Relaxed structures: P-421m AgYTe2(101) on Fdd2 Ag2O3(110)

1 cell of AgYTe2(101) on 2 of Ag2O3(110), with [010] along [001]; the film is strained by +1.7% and −2.2% in the plane and +0.3% along its normal. The learned potential PET-MAD placed the film on the substrate, for up to three pairs of terminations. DFT then relaxed up to 6 Å on each side of the interface, with the rest of the substrate held and the rest of the film rigid, and the same atoms of each slab alone.

The interface (60 Ag, 72 O, 24 Te and 12 Y atoms), relaxed in r2SCAN+rVV10:
168
Lattice="7.2418 0 0 0 8.3094 0 0 0 60.48" pbc="T T F"
O 3.3 2.692 6.777
O 6.921 2.692 6.777
Ag 1.516 2.508 7.49
Ag 5.137 2.508 7.49
O 1.356 4.848 8.084
O 4.977 4.848 8.084
O 2.186 0.571 8.263
O 5.807 0.571 8.263
Ag 1.597 6.896 8.329
Ag 5.217 6.896 8.329
O 0.461 2.494 9.412
O 4.081 2.494 9.412
Ag 3.594 4.428 9.466
Ag 7.215 4.428 9.466
O 3.266 6.417 9.594
O 6.887 6.417 9.594
Ag 2.681 1.221 10.114
Ag 6.302 1.221 10.114
O 1.444 8.162 10.825
O 5.065 8.162 10.825
O 2.31 4.089 10.926
O 5.931 4.089 10.926
Ag 2.726 6.855 11.529
Ag 6.347 6.855 11.529
O 3.204 1.684 12.061
O 6.824 1.684 12.061
Ag 0.004 3.645 12.307
Ag 3.625 3.645 12.307
O 0.492 5.615 12.357
O 4.112 5.615 12.357
O 2.302 7.492 13.417
O 5.923 7.492 13.417
Ag 1.815 1.153 13.467
Ag 5.436 1.153 13.467
O 1.397 3.11 13.697
O 5.018 3.11 13.697
Ag 0.909 6.242 14.226
Ag 4.53 6.242 14.226
O 0.562 0.748 14.92
O 4.183 0.748 14.92
O 3.278 4.902 14.92
O 6.899 4.902 14.92
Ag 0.909 3.563 15.615
Ag 4.53 3.563 15.615
O 1.397 6.694 16.143
O 5.018 6.694 16.143
Ag 1.815 0.343 16.374
Ag 5.436 0.343 16.374
O 2.302 2.312 16.423
O 5.923 2.312 16.423
O 0.492 4.189 17.484
O 4.112 4.189 17.484
Ag 0.004 6.159 17.533
Ag 3.625 6.159 17.533
O 3.207 8.117 17.764
O 6.828 8.117 17.764
Ag 2.72 2.939 18.292
Ag 6.341 2.939 18.292
O 1.468 1.599 18.987
O 5.089 1.599 18.987
O 2.373 5.754 18.987
O 5.994 5.754 18.987
Ag 2.72 0.26 19.681
Ag 6.341 0.26 19.681
O 3.207 3.391 20.21
O 6.828 3.391 20.21
Ag 0.004 5.349 20.44
Ag 3.625 5.349 20.44
O 0.492 7.319 20.49
O 4.112 7.319 20.49
O 2.302 0.887 21.55
O 5.923 0.887 21.55
Ag 1.815 2.856 21.6
Ag 5.436 2.856 21.6
O 1.397 4.814 21.83
O 5.018 4.814 21.83
Ag 0.909 7.945 22.359
Ag 4.53 7.945 22.359
O 0.562 2.451 23.053
O 4.183 2.451 23.053
O 3.278 6.606 23.053
O 6.899 6.606 23.053
Ag 0.909 5.266 23.748
Ag 4.53 5.266 23.748
O 1.397 0.088 24.276
O 5.018 0.088 24.276
Ag 1.815 2.046 24.507
Ag 5.436 2.046 24.507
O 2.302 4.016 24.556
O 5.923 4.016 24.556
O 0.471 5.882 25.611
O 4.112 5.89 25.605
Ag 0.003 7.851 25.644
Ag 3.622 7.863 25.623
O 3.201 1.521 25.873
O 6.809 1.511 25.919
Ag 2.68 4.711 26.445
Ag 6.305 4.659 26.47
O 5.993 7.325 27.047
O 2.35 7.413 27.026
O 5.098 3.286 27.236
O 1.384 3.436 27.309
Ag 2.72 1.969 27.782
Ag 6.356 1.876 27.869
O 0.545 0.643 28.423
O 3.074 5.23 28.368
O 4.111 0.728 28.482
O 6.608 5.177 28.543
Ag 3.582 7.125 28.52
Ag 7.168 7.091 28.592
Ag 0.907 4.057 29.279
Ag 4.46 3.909 29.358
O 2.335 2.629 29.722
O 6.099 2.256 29.924
Ag 1.382 0.884 30.381
O 4.555 6.872 30.448
O 0.828 7.164 30.487
Ag 4.323 1.075 30.655
O 0.428 4.427 31.307
Te 3.361 5.731 31.545
Y 6.566 6.276 31.691
O 4.921 4.587 31.782
Y 6.289 2.9 31.938
Te 2.645 1.35 32.644
Ag 1.716 3.747 33.556
Ag 3.95 7.271 33.765
Te 6.405 0.403 33.906
Te 6.715 4.831 34.557
Te 3.506 3.222 35.624
Ag 1.219 1.392 35.929
Te 2.571 7.243 36.11
Y 4.887 0.705 36.605
Y 1.222 4.712 37.062
Ag 4.845 4.18 37.862
Te 6.311 6.636 37.929
Te 7.004 2.293 38.19
Te 3.386 0.723 39.481
Te 2.689 4.691 39.735
Ag 1.223 7.144 39.807
Y 4.846 6.616 40.602
Y 1.222 2.242 40.956
Ag 4.845 1.71 41.756
Te 6.311 4.166 41.823
Te 7.004 8.132 42.085
Te 3.386 6.562 43.376
Te 2.689 2.221 43.629
Ag 1.223 4.673 43.702
Y 4.846 4.146 44.497
Y 1.222 8.081 44.851
Te 6.311 1.696 45.718
Ag 4.845 7.55 45.651
Te 7.004 5.662 45.979
Te 3.386 4.092 47.27
Te 2.689 8.06 47.523
Ag 1.223 2.203 47.596
Y 4.846 1.676 48.392
Y 1.222 5.611 48.745
Ag 4.798 5.11 49.517
Te 6.328 7.536 49.508
Te 6.979 3.208 49.807
Te 3.348 1.494 51.191
Te 2.742 5.597 51.441
Ag 1.166 7.948 51.485
Y 5.139 7.427 52.227
Y 1.079 3.203 52.481
Ag 5.236 2.543 52.837
Te 6.239 4.968 53.621
Te 7.162 0.715 53.761

The strained slab of P-421m AgYTe2(101) alone (12 Ag, 24 Te and 12 Y atoms), relaxed in r2SCAN+rVV10:
48
Lattice="7.2418 0 0 0 8.3094 0 0 0 35.84" pbc="T T F"
Te 3.552 5.733 6.861
Te 2.627 1.445 7.028
Ag 1.641 3.888 7.794
Y 4.699 3.233 8.157
Y 1.524 7.301 8.429
Te 6.368 0.825 9.166
Ag 4.766 6.781 9.152
Te 6.973 4.924 9.442
Te 3.372 3.216 10.844
Ag 1.176 1.335 11.112
Te 2.716 7.216 11.149
Y 4.915 0.818 11.866
Y 1.218 4.764 12.25
Ag 4.841 4.232 13.051
Te 6.307 6.688 13.117
Te 7 2.345 13.379
Te 3.382 0.775 14.67
Te 2.685 4.743 14.923
Ag 1.218 7.196 14.996
Y 4.841 6.668 15.791
Y 1.218 2.294 16.145
Ag 4.841 1.762 16.945
Te 6.307 4.218 17.012
Te 7 8.184 17.273
Te 3.382 6.614 18.564
Te 2.685 2.273 18.818
Ag 1.218 4.725 18.89
Y 4.841 4.198 19.686
Y 1.218 8.133 20.039
Ag 4.841 7.601 20.84
Te 6.307 1.748 20.906
Te 7 5.714 21.168
Te 3.382 4.144 22.459
Te 2.685 8.112 22.712
Ag 1.218 2.255 22.785
Y 4.841 1.728 23.58
Y 1.218 5.663 23.934
Ag 4.794 5.162 24.706
Te 6.324 7.588 24.697
Te 6.974 3.26 24.995
Te 3.343 1.546 26.38
Te 2.737 5.649 26.63
Ag 1.162 8 26.674
Y 5.135 7.479 27.416
Y 1.075 3.255 27.669
Ag 5.232 2.595 28.026
Te 6.234 5.019 28.809
Te 7.158 0.767 28.949
